Relaxed structures from a DFT study of these cases:
- the reaction N-H* + hexyne → N-(hexyne·H)* (hexyne = 3-hexyne) on β-Si3N4(0001) with 6.0 OH and 6.0 NH per nm²
- the reaction O-H* + hexyne → O-(hexyne·H)* (hexyne = 3-hexyne) on β-Si3N4(0001) with 6.0 OH and 6.0 NH per nm²
- 3-hexyne adsorbed on β-Si3N4(0001) with 6.0 OH and 6.0 NH per nm²

They can include metastable forms and reference structures, such as a clean host or a free molecule. Learned potentials proposed many of the starting structures, and made any amorphous part.

A slab (C6H46N60O9Si45), relaxed in r2SCAN+rVV10 with the first 60 atoms held:
166
Lattice="13.1581 0 0 -6.5791 11.3953 0 0 0 30" pbc="T T F"
H 10.907 0.976 6
H 6.859 1.361 6
H 1.971 1.461 6
H 4.328 4.775 6
H 0.28 5.159 6
H 8.55 5.26 6
H -2.251 8.573 6
H 6.859 8.958 6
H 1.971 9.058 6
H 4.546 1.866 6.36
H -0.657 2.727 6.36
H 9.268 3.005 6.359
H -2.033 5.664 6.36
H 5.922 6.525 6.36
H 2.69 6.803 6.359
H 4.546 9.463 6.36
H -0.657 10.323 6.36
H -3.89 10.602 6.359
N 8.772 0 7.197
Si 10.487 0.212 7.197
Si 7.731 1.378 7.197
Si 1.52 2.207 7.197
N -0.203 2.392 7.197
N 4.609 2.426 7.197
N 8.752 2.779 7.197
N 2.193 3.798 7.197
Si 3.908 4.011 7.197
Si 1.152 5.177 7.197
Si 8.099 6.006 7.197
N -1.97 6.225 7.197
N 6.376 6.19 7.197
N 2.173 6.577 7.197
N -4.386 7.597 7.197
Si -2.672 7.809 7.197
Si 7.731 8.975 7.197
Si 1.52 9.804 7.197
N -0.203 9.989 7.197
N 4.609 10.023 7.197
N -4.406 10.375 7.197
N 4.386 0 8.649
N 10.985 1.02 8.649
N 1.97 1.372 8.649
N 6.782 1.406 8.649
Si 5.059 1.591 8.649
Si -1.152 2.42 8.649
Si 9.251 3.586 8.649
N -2.193 3.798 8.649
N 4.406 4.818 8.649
N 0.203 5.205 8.649
N 8.549 5.171 8.649
Si -1.52 5.39 8.649
Si 5.427 6.218 8.649
Si 2.672 7.384 8.649
N 4.386 7.597 8.649
N -2.173 8.617 8.649
N 1.97 8.969 8.649
N 6.782 9.003 8.649
Si 5.059 9.188 8.649
Si -1.152 10.017 8.649
Si -3.908 11.183 8.649
N 8.771 0 10.12
Si 10.491 0.199 10.098
Si 7.742 1.394 10.098
Si 1.506 2.208 10.096
N -0.219 2.393 10.098
N 4.617 2.41 10.1
N 8.768 2.793 10.102
N 2.197 3.796 10.121
Si 3.916 3.997 10.098
Si 1.161 5.185 10.1
Si 8.084 6.005 10.101
N -1.963 6.211 10.102
N 6.358 6.194 10.099
N 2.185 6.588 10.1
N 8.768 7.595 10.117
Si -2.67 7.799 10.097
Si 7.739 8.987 10.098
Si 1.504 9.806 10.098
N -0.222 9.993 10.1
N 4.612 10.005 10.1
N -4.396 10.389 10.098
N 1.948 1.375 11.545
N -2.198 8.618 11.54
N 1.943 8.973 11.549
N 6.797 9.029 11.549
N 10.994 0.993 11.551
N 6.802 1.431 11.55
Si 5.083 1.588 11.562
Si -1.163 2.403 11.56
Si 9.253 3.609 11.566
N 4.418 4.793 11.551
N 0.227 5.204 11.555
N 8.524 5.174 11.553
Si -1.496 5.392 11.569
Si 5.418 6.206 11.564
Si 2.664 7.402 11.562
Si 5.077 9.184 11.563
Si -1.17 10.001 11.561
Si -3.911 11.199 11.56
N 4.387 0.005 11.663
N -2.185 3.797 11.659
N 4.385 7.597 11.663
N -1.992 6.284 12.925
Si 10.47 0.221 13.017
Si 7.735 1.359 13.016
Si 1.541 2.212 13.009
N -0.161 2.404 12.962
N 4.573 2.442 12.971
N 8.763 2.732 12.969
Si 3.898 4.019 13.015
Si 1.151 5.156 13.017
Si 8.13 6.014 13.027
N 6.418 6.224 12.964
N 2.181 6.526 12.967
Si -2.69 7.821 13.011
Si 7.728 8.957 13.017
Si 1.533 9.813 13.014
N -0.168 10.014 12.963
N 4.568 10.04 12.971
N -4.402 10.335 12.972
N -4.39 7.603 13.148
N 2.193 11.393 13.146
N 2.2 3.793 13.162
H 4.101 1.817 13.624
H 9.529 2.65 13.637
H -0.497 3.081 13.644
H 2.953 6.442 13.628
H 6.113 6.936 13.628
H 4.1 9.418 13.631
H -3.621 10.222 13.62
H -0.484 10.711 13.637
H -1.85 5.802 13.805
H 1.896 0.412 14.187
H 6.022 1.963 14.23
H 8.405 4.221 14.231
H 5.272 5.204 14.239
H 1.843 8.035 14.248
H 6.016 9.564 14.238
O 10.916 1.079 14.335
O 6.753 1.33 14.321
O 2.069 1.364 14.303
H 11.845 1.351 14.32
O 4.358 4.882 14.325
O 0.129 5.177 14.289
O 8.578 5.169 14.345
O -2.24 8.683 14.326
O 6.746 8.929 14.322
H -1.311 8.954 14.277
O 2.052 8.98 14.319
H 0.352 4.663 15.089
H 10.929 3.815 15.228
H 2.554 3.093 16.139
C -2.003 3.859 16.302
H -1.69 6.007 16.341
C -0.614 3.482 16.524
H 9.798 5.511 16.627
C 0.56 3.273 16.733
H 10.502 3.115 16.769
C -2.32 5.262 16.829
H 1.802 0.83 16.934
C 1.952 2.987 17.046
C 2.148 1.588 17.635
H 2.315 3.744 17.749
H 3.205 1.412 17.841
H -2.136 5.317 17.902
H 1.591 1.476 18.565

A slab (C6H46N60O9Si45), relaxed in r2SCAN+rVV10 with the first 60 atoms held:
166
Lattice="13.1581 0 0 -6.5791 11.3953 0 0 0 30" pbc="T T F"
H 10.907 0.976 6
H 6.859 1.361 6
H 1.971 1.461 6
H 4.328 4.775 6
H 0.28 5.159 6
H 8.55 5.26 6
H -2.251 8.573 6
H 6.859 8.958 6
H 1.971 9.058 6
H 4.546 1.866 6.36
H -0.657 2.727 6.36
H 9.268 3.005 6.359
H -2.033 5.664 6.36
H 5.922 6.525 6.36
H 2.69 6.803 6.359
H 4.546 9.463 6.36
H -0.657 10.323 6.36
H -3.89 10.602 6.359
N 8.772 0 7.197
Si 10.487 0.212 7.197
Si 7.731 1.378 7.197
Si 1.52 2.207 7.197
N -0.203 2.392 7.197
N 4.609 2.426 7.197
N 8.752 2.779 7.197
N 2.193 3.798 7.197
Si 3.908 4.011 7.197
Si 1.152 5.177 7.197
Si 8.099 6.006 7.197
N -1.97 6.225 7.197
N 6.376 6.19 7.197
N 2.173 6.577 7.197
N -4.386 7.597 7.197
Si -2.672 7.809 7.197
Si 7.731 8.975 7.197
Si 1.52 9.804 7.197
N -0.203 9.989 7.197
N 4.609 10.023 7.197
N -4.406 10.375 7.197
N 4.386 0 8.649
N 10.985 1.02 8.649
N 1.97 1.372 8.649
N 6.782 1.406 8.649
Si 5.059 1.591 8.649
Si -1.152 2.42 8.649
Si 9.251 3.586 8.649
N -2.193 3.798 8.649
N 4.406 4.818 8.649
N 0.203 5.205 8.649
N 8.549 5.171 8.649
Si -1.52 5.39 8.649
Si 5.427 6.218 8.649
Si 2.672 7.384 8.649
N 4.386 7.597 8.649
N -2.173 8.617 8.649
N 1.97 8.969 8.649
N 6.782 9.003 8.649
Si 5.059 9.188 8.649
Si -1.152 10.017 8.649
Si -3.908 11.183 8.649
N 8.771 0.001 10.121
Si 10.491 0.198 10.098
Si 7.742 1.394 10.098
Si 1.506 2.208 10.096
N -0.219 2.393 10.098
N 4.616 2.41 10.1
N 8.769 2.793 10.102
N 2.197 3.796 10.122
Si 3.916 3.997 10.098
Si 1.161 5.185 10.1
Si 8.084 6.005 10.102
N -1.963 6.211 10.102
N 6.357 6.194 10.099
N 2.185 6.588 10.1
N 8.768 7.595 10.118
Si -2.67 7.799 10.097
Si 7.739 8.987 10.098
Si 1.503 9.806 10.098
N -0.222 9.993 10.1
N 4.611 10.005 10.099
N -4.396 10.389 10.098
N 1.947 1.375 11.545
N -2.198 8.618 11.54
N 1.942 8.973 11.549
N 6.797 9.03 11.55
N 10.995 0.992 11.551
N 6.802 1.432 11.551
Si 5.082 1.588 11.562
Si -1.164 2.403 11.559
Si 9.254 3.609 11.566
N 4.419 4.792 11.552
N 0.227 5.205 11.555
N 8.523 5.173 11.553
Si -1.496 5.392 11.568
Si 5.419 6.206 11.564
Si 2.664 7.402 11.562
Si 5.077 9.184 11.562
Si -1.171 10.001 11.56
Si -3.911 11.199 11.56
N 4.387 0.004 11.662
N -2.184 3.797 11.658
N 4.385 7.597 11.662
N -1.995 6.283 12.925
Si 10.47 0.22 13.017
Si 7.735 1.361 13.017
Si 1.54 2.212 13.009
N -0.162 2.405 12.962
N 4.569 2.44 12.971
N 8.768 2.731 12.969
Si 3.897 4.019 13.016
Si 1.151 5.157 13.018
Si 8.129 6.014 13.028
N 6.418 6.226 12.965
N 2.183 6.526 12.967
Si -2.69 7.821 13.012
Si 7.728 8.958 13.018
Si 1.532 9.813 13.015
N -0.17 10.016 12.963
N 4.566 10.038 12.971
N -4.4 10.335 12.972
N -4.39 7.603 13.15
N 2.193 11.394 13.148
N 2.199 3.793 13.163
H 4.093 1.815 13.621
H 9.537 2.644 13.634
H -0.497 3.085 13.642
H 2.956 6.441 13.627
H 6.114 6.94 13.626
H 4.096 9.416 13.629
H -3.618 10.22 13.618
H -0.485 10.715 13.635
H -1.851 5.801 13.804
H 1.897 0.41 14.182
H 6.018 1.964 14.225
H 8.411 4.219 14.228
H 5.273 5.206 14.235
H 1.846 8.031 14.239
H 6.013 9.563 14.233
O 10.919 1.078 14.334
O 6.751 1.333 14.321
O 2.068 1.363 14.302
H 11.847 1.355 14.31
O 4.36 4.881 14.325
O 0.128 5.18 14.288
O 8.578 5.169 14.345
O -2.238 8.682 14.326
O 6.745 8.931 14.321
H -1.309 8.955 14.273
O 2.05 8.977 14.318
H 0.35 4.667 15.089
H 10.945 3.803 15.229
H 2.575 3.134 16.11
C -1.988 3.835 16.303
H -1.707 5.988 16.374
C -0.593 3.478 16.521
H 9.787 5.462 16.646
C 0.585 3.286 16.724
H 10.529 3.075 16.76
C -2.328 5.226 16.849
H 1.876 0.865 16.934
C 1.985 3.026 17.025
C 2.213 1.636 17.625
H 2.342 3.796 17.716
H 3.275 1.484 17.821
H -2.149 5.269 17.923
H 1.667 1.523 18.561

A slab (C6H46N60O9Si45), relaxed in r2SCAN+rVV10 with the first 60 atoms held:
166
Lattice="13.1581 0 0 -6.5791 11.3953 0 0 0 30" pbc="T T F"
H 10.907 0.976 6
H 6.859 1.361 6
H 1.971 1.461 6
H 4.328 4.775 6
H 0.28 5.159 6
H 8.55 5.26 6
H -2.251 8.573 6
H 6.859 8.958 6
H 1.971 9.058 6
H 4.546 1.866 6.36
H -0.657 2.727 6.36
H 9.268 3.005 6.359
H -2.033 5.664 6.36
H 5.922 6.525 6.36
H 2.69 6.803 6.359
H 4.546 9.463 6.36
H -0.657 10.323 6.36
H -3.89 10.602 6.359
N 8.772 0 7.197
Si 10.487 0.212 7.197
Si 7.731 1.378 7.197
Si 1.52 2.207 7.197
N -0.203 2.392 7.197
N 4.609 2.426 7.197
N 8.752 2.779 7.197
N 2.193 3.798 7.197
Si 3.908 4.011 7.197
Si 1.152 5.177 7.197
Si 8.099 6.006 7.197
N -1.97 6.225 7.197
N 6.376 6.19 7.197
N 2.173 6.577 7.197
N -4.386 7.597 7.197
Si -2.672 7.809 7.197
Si 7.731 8.975 7.197
Si 1.52 9.804 7.197
N -0.203 9.989 7.197
N 4.609 10.023 7.197
N -4.406 10.375 7.197
N 4.386 0 8.649
N 10.985 1.02 8.649
N 1.97 1.372 8.649
N 6.782 1.406 8.649
Si 5.059 1.591 8.649
Si -1.152 2.42 8.649
Si 9.251 3.586 8.649
N -2.193 3.798 8.649
N 4.406 4.818 8.649
N 0.203 5.205 8.649
N 8.549 5.171 8.649
Si -1.52 5.39 8.649
Si 5.427 6.218 8.649
Si 2.672 7.384 8.649
N 4.386 7.597 8.649
N -2.173 8.617 8.649
N 1.97 8.969 8.649
N 6.782 9.003 8.649
Si 5.059 9.188 8.649
Si -1.152 10.017 8.649
Si -3.908 11.183 8.649
N 8.773 -0.001 10.119
Si 10.492 0.199 10.099
Si 7.739 1.39 10.098
Si 1.501 2.209 10.099
N -0.224 2.399 10.102
N 4.612 2.407 10.1
N 8.761 2.794 10.102
N 2.193 3.798 10.121
Si 3.913 3.995 10.096
Si 1.16 5.189 10.098
Si 8.088 6.01 10.1
N -1.966 6.208 10.1
N 6.36 6.194 10.102
N 2.188 6.587 10.099
N -4.386 7.6 10.112
Si -2.666 7.796 10.096
Si 7.74 8.988 10.096
Si 1.505 9.806 10.098
N -0.22 9.993 10.099
N 4.611 10.004 10.098
N -4.394 10.39 10.1
N 6.795 1.408 11.544
N 4.418 4.79 11.547
N 0.217 5.226 11.549
N -2.163 8.594 11.545
N 1.944 8.969 11.548
N 6.796 9.026 11.545
N 10.995 0.992 11.55
N 1.938 1.376 11.551
Si 5.08 1.584 11.562
Si -1.174 2.408 11.566
Si 9.233 3.604 11.572
N 8.53 5.184 11.555
Si -1.505 5.386 11.564
Si 5.42 6.197 11.567
Si 2.669 7.401 11.561
Si 5.076 9.183 11.561
Si -1.164 10.003 11.563
Si -3.916 11.203 11.564
N 4.383 -0.001 11.665
N 10.958 3.801 11.667
N 4.392 7.591 11.666
N 8.719 2.73 12.947
Si 10.464 0.222 13.017
Si 7.725 1.352 13.016
Si 1.528 2.217 13.017
N -0.175 2.421 12.973
N 4.565 2.444 12.969
Si 3.883 4.017 13.008
Si 1.151 5.16 13.013
Si 8.123 6.011 13.026
N 6.412 6.199 12.991
N -2.006 6.25 12.97
N 2.183 6.529 12.965
Si -2.693 7.823 13.009
Si 7.729 8.959 13.008
Si 1.535 9.807 13.018
N -0.169 10.007 12.971
N 4.56 10.036 12.963
N -4.407 10.338 12.973
N 2.187 3.797 13.144
N -4.39 7.605 13.112
N 2.189 11.387 13.149
H 4.101 1.82 13.629
H -0.481 3.132 13.637
H -2.464 5.633 13.642
H 2.954 6.432 13.625
H 6.122 6.944 13.626
H 4.094 9.415 13.624
H -3.634 10.236 13.631
H -0.467 10.728 13.63
H 9.337 2.839 13.744
H 1.869 0.437 14.24
H 11.86 1.39 14.219
H 6.024 1.947 14.248
H 5.242 5.246 14.19
H -0.554 5.767 14.243
H 1.87 8.022 14.238
H -1.328 9.004 14.246
H 6.014 9.545 14.234
O 10.955 1.053 14.33
O 6.734 1.289 14.313
O 2.049 1.388 14.324
O 4.337 4.903 14.303
O 0.181 5.137 14.323
O 8.735 5.277 14.34
O -2.246 8.693 14.317
O 6.745 8.91 14.312
O 2.058 8.971 14.32
H 8.34 4.563 14.863
H 10.9 3.731 15.074
H 5.663 3.745 16.028
H 6.614 6.116 15.991
C -2.029 3.731 16.142
H -1.01 3.365 16.268
H 10.205 1.824 16.526
H -2.069 4.764 16.49
C 8.762 3.306 16.82
C 7.614 3.681 16.804
C 10.139 2.847 16.904
C 6.24 4.154 16.864
C 6.129 5.682 16.868
H 5.081 5.985 16.871
H 6.621 6.101 17.746
H 5.774 3.75 17.769
H 10.424 2.812 17.961

A slab (C6H46N60O9Si45), relaxed in r2SCAN+rVV10 with the first 60 atoms held:
166
Lattice="13.1581 0 0 -6.5791 11.3953 0 0 0 30" pbc="T T F"
H 10.907 0.976 6
H 6.859 1.361 6
H 1.971 1.461 6
H 4.328 4.775 6
H 0.28 5.159 6
H 8.55 5.26 6
H -2.251 8.573 6
H 6.859 8.958 6
H 1.971 9.058 6
H 4.546 1.866 6.36
H -0.657 2.727 6.36
H 9.268 3.005 6.359
H -2.033 5.664 6.36
H 5.922 6.525 6.36
H 2.69 6.803 6.359
H 4.546 9.463 6.36
H -0.657 10.323 6.36
H -3.89 10.602 6.359
N 8.772 0 7.197
Si 10.487 0.212 7.197
Si 7.731 1.378 7.197
Si 1.52 2.207 7.197
N -0.203 2.392 7.197
N 4.609 2.426 7.197
N 8.752 2.779 7.197
N 2.193 3.798 7.197
Si 3.908 4.011 7.197
Si 1.152 5.177 7.197
Si 8.099 6.006 7.197
N -1.97 6.225 7.197
N 6.376 6.19 7.197
N 2.173 6.577 7.197
N -4.386 7.597 7.197
Si -2.672 7.809 7.197
Si 7.731 8.975 7.197
Si 1.52 9.804 7.197
N -0.203 9.989 7.197
N 4.609 10.023 7.197
N -4.406 10.375 7.197
N 4.386 0 8.649
N 10.985 1.02 8.649
N 1.97 1.372 8.649
N 6.782 1.406 8.649
Si 5.059 1.591 8.649
Si -1.152 2.42 8.649
Si 9.251 3.586 8.649
N -2.193 3.798 8.649
N 4.406 4.818 8.649
N 0.203 5.205 8.649
N 8.549 5.171 8.649
Si -1.52 5.39 8.649
Si 5.427 6.218 8.649
Si 2.672 7.384 8.649
N 4.386 7.597 8.649
N -2.173 8.617 8.649
N 1.97 8.969 8.649
N 6.782 9.003 8.649
Si 5.059 9.188 8.649
Si -1.152 10.017 8.649
Si -3.908 11.183 8.649
Si 10.487 0.202 10.101
Si 7.739 1.39 10.096
Si 1.51 2.212 10.095
N -0.218 2.391 10.1
N 4.616 2.411 10.099
N 8.763 2.791 10.098
N 2.194 3.802 10.117
Si 3.914 3.999 10.098
Si 1.159 5.19 10.101
Si 8.084 6.007 10.098
N -1.965 6.204 10.102
N 6.359 6.2 10.099
N 2.189 6.588 10.098
N -4.386 7.597 10.122
Si -2.665 7.792 10.098
Si 7.739 8.988 10.099
Si 1.503 9.804 10.096
N -0.222 9.991 10.1
N 4.614 10.01 10.103
N -4.393 10.387 10.1
N 2.189 11.393 10.118
N 1.982 1.39 11.535
N 6.797 1.425 11.545
N 4.422 4.797 11.548
N 8.521 5.173 11.55
N 1.939 8.966 11.546
N 10.969 1.005 11.557
Si 5.076 1.587 11.561
Si -1.157 2.398 11.568
Si 9.247 3.602 11.561
N 0.221 5.226 11.553
Si -1.499 5.377 11.568
Si 5.416 6.21 11.562
Si 2.666 7.397 11.563
N -2.165 8.589 11.55
N 6.798 9.029 11.552
Si 5.078 9.192 11.57
Si -1.168 9.998 11.562
Si -3.911 11.205 11.559
N 10.965 3.792 11.66
N 4.386 7.603 11.667
N -2.19 11.393 11.663
N -0.132 2.38 12.924
Si 10.464 0.231 13.019
Si 7.727 1.355 13.008
Si 1.55 2.22 13.002
N 4.579 2.446 12.972
N 8.753 2.73 12.966
Si 3.901 4.024 13.016
Si 1.145 5.143 13.028
Si 8.117 6.017 13.015
N -2.014 6.239 12.97
N 6.414 6.224 12.968
N 2.181 6.524 12.967
Si -2.688 7.814 13.017
Si 7.732 8.961 13.017
Si 1.527 9.804 13.007
N -0.175 10.009 12.972
N 4.567 10.05 12.984
N -4.402 10.338 12.969
N 2.208 3.8 13.144
N -4.387 7.599 13.147
N 2.181 11.382 13.14
H 4.098 1.828 13.625
H 9.521 2.645 13.632
H -2.459 5.616 13.643
H 2.957 6.42 13.621
H 6.111 6.939 13.629
H 4.096 9.42 13.633
H -3.628 10.241 13.626
H -0.474 10.734 13.625
H -0.609 2.614 13.786
H 1.889 0.445 14.229
H 6.012 1.956 14.22
H 8.442 4.234 14.237
H 5.279 5.207 14.236
H 1.879 8.001 14.183
H -1.313 9.002 14.23
O 10.923 1.163 14.28
O 6.745 1.322 14.313
O 2.09 1.393 14.306
O 4.364 4.892 14.32
O 8.632 5.183 14.32
H -0.533 5.774 14.28
O -2.228 8.686 14.32
O 6.757 8.918 14.327
O 2.043 8.955 14.305
H 6.037 9.568 14.279
O 0.197 5.142 14.351
H 10.926 0.75 15.167
H 0.148 1.252 15.861
H 8.367 0.118 15.985
H -5.391 10.379 16.265
H 2.958 9.359 16.526
C 0.054 0.751 16.829
C 11.918 0.091 16.918
H 2.169 0.312 16.92
C 4.287 10.898 17.02
C 1.804 11.114 16.999
C -5.355 11.173 17.013
H 0.884 10.548 17.15
C 3.02 10.208 17.212
H 0.105 1.544 17.582
H 8.393 0.557 17.696
H -5.397 10.702 17.996
H 3.006 9.794 18.225

A slab (C6H46N60O9Si45), relaxed in r2SCAN+rVV10 with the first 60 atoms held:
166
Lattice="13.1581 0 0 -6.5791 11.3953 0 0 0 30" pbc="T T F"
H 10.907 0.976 6
H 6.859 1.361 6
H 1.971 1.461 6
H 4.328 4.775 6
H 0.28 5.159 6
H 8.55 5.26 6
H -2.251 8.573 6
H 6.859 8.958 6
H 1.971 9.058 6
H 4.546 1.866 6.36
H -0.657 2.727 6.36
H 9.268 3.005 6.359
H -2.033 5.664 6.36
H 5.922 6.525 6.36
H 2.69 6.803 6.359
H 4.546 9.463 6.36
H -0.657 10.323 6.36
H -3.89 10.602 6.359
N 8.772 0 7.197
Si 10.487 0.212 7.197
Si 7.731 1.378 7.197
Si 1.52 2.207 7.197
N -0.203 2.392 7.197
N 4.609 2.426 7.197
N 8.752 2.779 7.197
N 2.193 3.798 7.197
Si 3.908 4.011 7.197
Si 1.152 5.177 7.197
Si 8.099 6.006 7.197
N -1.97 6.225 7.197
N 6.376 6.19 7.197
N 2.173 6.577 7.197
N -4.386 7.597 7.197
Si -2.672 7.809 7.197
Si 7.731 8.975 7.197
Si 1.52 9.804 7.197
N -0.203 9.989 7.197
N 4.609 10.023 7.197
N -4.406 10.375 7.197
N 4.386 0 8.649
N 10.985 1.02 8.649
N 1.97 1.372 8.649
N 6.782 1.406 8.649
Si 5.059 1.591 8.649
Si -1.152 2.42 8.649
Si 9.251 3.586 8.649
N -2.193 3.798 8.649
N 4.406 4.818 8.649
N 0.203 5.205 8.649
N 8.549 5.171 8.649
Si -1.52 5.39 8.649
Si 5.427 6.218 8.649
Si 2.672 7.384 8.649
N 4.386 7.597 8.649
N -2.173 8.617 8.649
N 1.97 8.969 8.649
N 6.782 9.003 8.649
Si 5.059 9.188 8.649
Si -1.152 10.017 8.649
Si -3.908 11.183 8.649
N 8.772 0 10.121
Si 10.494 0.196 10.099
Si 7.741 1.392 10.097
Si 1.502 2.208 10.095
N -0.223 2.394 10.101
N 4.613 2.412 10.102
N 8.765 2.793 10.101
N 2.188 3.797 10.112
Si 3.907 4 10.099
Si 1.159 5.188 10.096
Si 8.087 6.009 10.098
N -1.964 6.209 10.099
N 6.359 6.189 10.101
N 2.185 6.589 10.099
N -4.385 7.6 10.118
Si -2.665 7.797 10.098
Si 7.739 8.988 10.099
Si 1.506 9.806 10.099
N -0.219 9.997 10.099
N 4.612 10.002 10.102
N -4.389 10.386 10.097
N 1.942 1.371 11.543
N 6.8 1.43 11.548
N 0.217 5.225 11.546
N 8.552 5.188 11.544
N -2.158 8.595 11.548
N 10.995 0.99 11.552
Si 5.081 1.595 11.565
Si -1.168 2.402 11.564
Si 9.245 3.609 11.565
N 4.395 4.797 11.554
Si -1.502 5.386 11.562
Si 5.419 6.192 11.569
Si 2.667 7.398 11.563
N 1.943 8.97 11.55
N 6.8 9.028 11.55
Si 5.079 9.175 11.566
Si -1.162 10.006 11.562
Si -3.91 11.199 11.559
N 4.39 0.007 11.665
N -2.191 3.797 11.665
N 4.386 7.589 11.664
N 6.44 6.183 12.934
Si 10.472 0.218 13.02
Si 7.738 1.359 13.011
Si 1.529 2.21 13.006
N -0.174 2.407 12.973
N 4.577 2.45 12.99
N 8.753 2.736 12.964
Si 3.887 4.027 13.023
Si 1.15 5.149 13.01
Si 8.125 6.019 13.012
N -2.003 6.246 12.972
N 2.173 6.528 12.969
Si -2.681 7.823 13.017
Si 7.731 8.952 13.017
Si 1.538 9.811 13.016
N -0.166 10.019 12.969
N 4.565 10.034 12.972
N -4.391 10.327 12.962
N 2.185 3.786 13.116
N -4.375 7.602 13.147
N 2.194 11.392 13.15
H 4.069 1.819 13.612
H -0.473 3.126 13.632
H -2.472 5.626 13.632
H 2.935 6.447 13.641
H 4.108 9.411 13.638
H -3.617 10.228 13.62
H -0.466 10.739 13.626
H 9.501 2.686 13.653
H 5.988 6.546 13.766
H 1.884 0.423 14.215
H 11.846 1.396 14.244
H 5.991 1.937 14.17
H -0.553 5.747 14.244
H 1.862 8.03 14.243
H -1.301 9.007 14.231
H 6.024 9.582 14.218
O 10.932 1.079 14.327
O 6.738 1.324 14.304
O 2.061 1.376 14.307
O 4.273 4.952 14.303
O 0.174 5.106 14.318
O 8.661 5.227 14.338
O -2.216 8.692 14.32
O 2.053 8.979 14.323
O 6.772 8.973 14.332
H 8.363 4.309 14.385
H 4.911 4.72 15.002
H 4.488 7.254 15.467
H 4.059 2.378 15.849
H 6.954 7.016 15.879
C 4.917 7.494 16.441
H 5.084 8.57 16.486
H 6.495 2.113 16.556
C 6.089 5.304 16.74
C 6.238 6.75 16.662
C 4.359 2.195 16.881
C 5.954 4.11 16.884
H 4.286 1.123 17.067
C 5.783 2.689 17.151
H 4.184 7.22 17.2
H 3.638 2.708 17.518
H 6.692 7.089 17.599
H 6.041 2.507 18.2

A slab (C6H46N60O9Si45), relaxed in r2SCAN+rVV10 with the first 60 atoms held:
166
Lattice="13.1581 0 0 -6.5791 11.3953 0 0 0 30" pbc="T T F"
H 10.907 0.976 6
H 6.859 1.361 6
H 1.971 1.461 6
H 4.328 4.775 6
H 0.28 5.159 6
H 8.55 5.26 6
H -2.251 8.573 6
H 6.859 8.958 6
H 1.971 9.058 6
H 4.546 1.866 6.36
H -0.657 2.727 6.36
H 9.268 3.005 6.359
H -2.033 5.664 6.36
H 5.922 6.525 6.36
H 2.69 6.803 6.359
H 4.546 9.463 6.36
H -0.657 10.323 6.36
H -3.89 10.602 6.359
N 8.772 0 7.197
Si 10.487 0.212 7.197
Si 7.731 1.378 7.197
Si 1.52 2.207 7.197
N -0.203 2.392 7.197
N 4.609 2.426 7.197
N 8.752 2.779 7.197
N 2.193 3.798 7.197
Si 3.908 4.011 7.197
Si 1.152 5.177 7.197
Si 8.099 6.006 7.197
N -1.97 6.225 7.197
N 6.376 6.19 7.197
N 2.173 6.577 7.197
N -4.386 7.597 7.197
Si -2.672 7.809 7.197
Si 7.731 8.975 7.197
Si 1.52 9.804 7.197
N -0.203 9.989 7.197
N 4.609 10.023 7.197
N -4.406 10.375 7.197
N 4.386 0 8.649
N 10.985 1.02 8.649
N 1.97 1.372 8.649
N 6.782 1.406 8.649
Si 5.059 1.591 8.649
Si -1.152 2.42 8.649
Si 9.251 3.586 8.649
N -2.193 3.798 8.649
N 4.406 4.818 8.649
N 0.203 5.205 8.649
N 8.549 5.171 8.649
Si -1.52 5.39 8.649
Si 5.427 6.218 8.649
Si 2.672 7.384 8.649
N 4.386 7.597 8.649
N -2.173 8.617 8.649
N 1.97 8.969 8.649
N 6.782 9.003 8.649
Si 5.059 9.188 8.649
Si -1.152 10.017 8.649
Si -3.908 11.183 8.649
N 8.772 0 10.12
Si 10.492 0.199 10.097
Si 7.743 1.393 10.097
Si 1.506 2.208 10.096
N -0.219 2.395 10.097
N 4.616 2.408 10.101
N 8.768 2.793 10.102
N 2.197 3.796 10.117
Si 3.917 3.997 10.098
Si 1.161 5.182 10.097
Si 8.083 6.007 10.101
N -1.961 6.212 10.101
N 6.358 6.198 10.099
N 2.181 6.589 10.102
N 8.769 7.596 10.118
Si -2.669 7.799 10.096
Si 7.738 8.987 10.099
Si 1.505 9.806 10.099
N -0.22 9.995 10.1
N 4.609 10.004 10.099
N -4.395 10.389 10.099
N 10.997 0.995 11.547
N 1.948 1.374 11.545
N 6.803 1.427 11.549
N 4.424 4.793 11.547
N -2.19 8.616 11.538
N 6.793 9.028 11.548
Si 5.083 1.588 11.563
Si -1.165 2.408 11.558
Si 9.249 3.611 11.568
N 0.22 5.193 11.55
N 8.522 5.177 11.553
Si -1.502 5.397 11.571
Si 5.419 6.207 11.565
Si 2.658 7.399 11.57
N 1.942 8.972 11.553
Si 5.073 9.181 11.562
Si -1.168 10.003 11.56
Si -3.912 11.198 11.562
N 4.388 0.004 11.666
N -2.188 3.802 11.663
N 4.38 7.594 11.668
N -1.996 6.293 12.93
Si 10.469 0.223 13.012
Si 7.736 1.362 13.015
Si 1.544 2.214 13.007
N -0.161 2.413 12.962
N 4.583 2.444 12.973
N 8.76 2.735 12.97
Si 3.905 4.021 13.011
Si 1.158 5.143 12.996
Si 8.129 6.018 13.027
N 6.417 6.22 12.968
N 2.161 6.525 12.972
Si -2.699 7.832 13.009
Si 7.721 8.962 13.018
Si 1.536 9.813 13.019
N -0.171 10.01 12.974
N 4.562 10.04 12.967
N -4.412 10.342 12.973
N 8.772 0 13.141
N 2.211 3.79 13.127
N 8.763 7.609 13.146
H 4.109 1.825 13.631
H 9.522 2.661 13.643
H -0.473 3.123 13.625
H 6.111 6.931 13.631
H 4.098 9.42 13.63
H -3.638 10.233 13.629
H -0.464 10.744 13.62
H 2.911 6.472 13.659
H -2.021 5.752 13.787
H 1.876 0.443 14.248
H 11.857 1.389 14.225
H 6.025 1.956 14.239
H -1.344 9.058 14.196
H 6.009 9.567 14.237
O 10.938 1.086 14.317
O 6.753 1.318 14.319
O 2.059 1.395 14.324
H 8.423 4.246 14.273
O 4.349 4.884 14.324
O 0.128 5.061 14.276
H 5.263 5.205 14.254
O 8.609 5.194 14.346
O -2.251 8.724 14.305
O 6.738 8.931 14.321
O 2.073 9.013 14.338
H 1.798 8.086 14.386
H -0.163 7.382 15.102
C 0.481 5.483 15.563
H -0.614 2.981 15.873
H 1.78 3.851 15.907
C 0.28 6.764 15.879
C 0.972 4.372 16.429
C -0.14 3.377 16.773
H 1.16 8.284 17.064
H -1.343 8.581 17.119
C 0.495 7.423 17.201
H 0.258 2.53 17.333
H 1.396 4.783 17.345
H -0.919 3.854 17.37
C -0.825 7.909 17.805
H 0.999 6.749 17.896
H -1.492 7.068 18.005
H -0.653 8.442 18.741
